Relaxed structures: Pnnm FeAs2(101) on Fd-3m MgAl2O4(100)

1 cell of FeAs2(101) on 1 of MgAl2O4(100), with [010] along [011]; the film is strained by −4.2% and −4.5% in the plane and +1.1% along its normal. The learned potential PET-MAD placed the film on the substrate, for up to three pairs of terminations. DFT then relaxed up to 6 Å on each side of the interface, with the rest of the substrate held and the rest of the film rigid, and the same atoms of each slab alone.

The interface (18 Al, 36 As, 18 Fe, 9 Mg and 36 O atoms), relaxed in r2SCAN+rVV10:
117
Lattice="5.7005 0 0 0 5.7005 0 0 0 56" pbc="T T F"
O 1.285 3.203 7.395
O 4.088 4.568 7.944
Al 5.66 3.941 8.029
Mg 2.751 3.095 8.566
O 5.614 1.124 9.639
O 2.785 1.272 9.745
Al 4.183 5.614 9.678
O 0.094 4.374 9.77
Al 1.347 0.054 10.003
O 2.715 4.439 10.015
Mg 0.008 2.702 10.809
O 4.086 0.012 11.688
O 1.56 0.078 11.807
Al 2.87 1.448 11.832
O 4.125 2.849 11.932
Al 2.835 4.282 11.852
O 1.573 2.844 11.955
Mg 5.639 5.698 12.855
O 2.85 1.578 13.746
O 2.85 4.122 13.746
Al 1.425 2.85 13.854
Al 4.275 2.85 13.854
O 0 1.578 13.963
O 0 4.122 13.963
Mg 2.85 0 14.862
O 1.272 2.85 15.761
O 4.429 2.85 15.761
Al 0 1.425 15.87
Al 0 4.275 15.87
O 1.272 0 15.978
O 4.429 0 15.978
Mg 2.85 2.85 16.877
O 0 1.272 17.777
O 0 4.429 17.777
Al 1.425 0 17.885
Al 4.275 0 17.885
O 2.85 1.272 17.993
O 2.85 4.429 17.993
Mg 0 2.85 18.893
O 1.578 0 19.792
O 4.122 0 19.792
Al 2.85 1.425 19.9
Al 2.85 4.275 19.9
O 1.578 2.85 20.009
O 4.122 2.85 20.009
Mg 0 5.671 20.907
O 2.853 1.573 21.809
O 2.85 4.129 21.825
Al 1.428 2.83 21.913
Al 4.256 2.865 21.921
O 5.655 1.575 21.982
O 0.007 4.09 22.027
Mg 2.945 0.013 22.975
Al 5.626 1.375 23.823
O 1.261 2.78 23.791
O 4.422 2.836 23.931
Al 0.045 4.237 23.93
O 1.285 0.058 24.024
O 4.557 5.617 24.025
Mg 2.722 2.889 25.163
Al 1.58 0.102 25.811
O 1.306 4.109 25.998
O 2.852 1.202 26.071
As 5.535 0.995 27.215
As 4.288 3.778 27.547
Fe 3.433 1.7 27.885
Fe 0.637 4.536 28.002
As 1.349 2.449 28.389
As 2.711 5.319 28.516
As 4.265 2.471 30.013
As 5.563 5.339 29.983
Fe 3.491 0.404 30.511
Fe 0.625 3.234 30.507
As 1.418 1.169 30.978
As 2.692 4.01 30.998
As 4.269 1.148 32.577
As 5.542 3.998 32.582
Fe 0.63 1.924 33.055
Fe 3.477 4.772 33.055
As 2.698 2.688 33.528
As 1.414 5.549 33.528
As 5.542 2.687 35.123
As 4.269 5.538 35.118
Fe 0.63 0.613 35.596
Fe 3.477 3.461 35.596
As 2.698 1.377 36.069
As 1.414 4.238 36.069
As 5.542 1.377 37.664
As 4.269 4.227 37.66
Fe 3.477 2.151 38.138
Fe 0.63 5.003 38.137
As 2.698 0.067 38.611
As 1.414 2.928 38.61
As 5.542 0.066 40.206
As 4.269 2.917 40.201
Fe 3.477 0.84 40.679
Fe 0.63 3.693 40.679
As 1.414 1.617 41.151
As 2.698 4.457 41.152
As 4.269 1.606 42.742
As 5.542 4.456 42.747
Fe 0.63 2.382 43.22
Fe 3.477 5.23 43.22
As 1.414 0.307 43.693
As 2.698 3.146 43.693
As 4.276 0.259 45.306
As 5.531 3.113 45.306
Fe 0.621 1.066 45.727
Fe 3.486 3.913 45.729
As 2.687 1.826 46.223
As 1.422 4.681 46.221
As 5.522 1.701 48.04
As 4.284 4.55 48.043
Fe 3.433 2.506 48.225
Fe 0.676 5.357 48.221
As 1.444 3.341 48.743
As 2.662 0.493 48.751

The strained slab of Pnnm FeAs2(101) alone (36 As and 18 Fe atoms), relaxed in r2SCAN+rVV10:
54
Lattice="5.7005 0 0 0 5.7005 0 0 0 34.56" pbc="T T F"
As 5.48 0.878 6.573
As 4.222 3.728 6.578
Fe 3.495 1.72 7.196
Fe 0.507 4.571 7.194
As 1.375 2.518 7.447
As 2.626 5.368 7.45
As 4.218 2.421 9.182
As 5.482 5.271 9.182
Fe 3.413 0.326 9.655
Fe 0.588 3.176 9.655
As 1.362 1.124 10.122
As 2.638 3.974 10.124
As 4.215 1.097 11.722
As 5.489 3.947 11.727
Fe 0.577 1.873 12.2
Fe 3.424 4.721 12.2
As 2.644 2.637 12.673
As 1.361 5.498 12.672
As 5.489 2.637 14.268
As 4.215 5.487 14.263
Fe 0.577 0.563 14.741
Fe 3.424 3.41 14.741
As 2.644 1.327 15.214
As 1.361 4.188 15.214
As 5.489 1.326 16.809
As 4.215 4.176 16.804
Fe 3.424 2.1 17.282
Fe 0.577 4.953 17.282
As 2.644 0.016 17.756
As 1.361 2.877 17.755
As 4.215 2.866 19.346
As 5.489 0.016 19.351
Fe 3.424 0.79 19.824
Fe 0.577 3.642 19.823
As 1.361 1.567 20.296
As 2.644 4.406 20.297
As 4.215 1.556 21.887
As 5.489 4.406 21.892
Fe 0.577 2.332 22.365
Fe 3.424 5.18 22.365
As 1.361 0.256 22.838
As 2.644 3.096 22.838
As 4.223 0.208 24.451
As 5.478 3.063 24.451
Fe 0.567 1.015 24.872
Fe 3.433 3.862 24.873
As 2.634 1.776 25.368
As 1.368 4.631 25.366
As 5.469 1.65 27.185
As 4.231 4.499 27.188
Fe 3.379 2.455 27.37
Fe 0.622 5.306 27.366
As 2.609 0.442 27.896
As 1.391 3.29 27.888
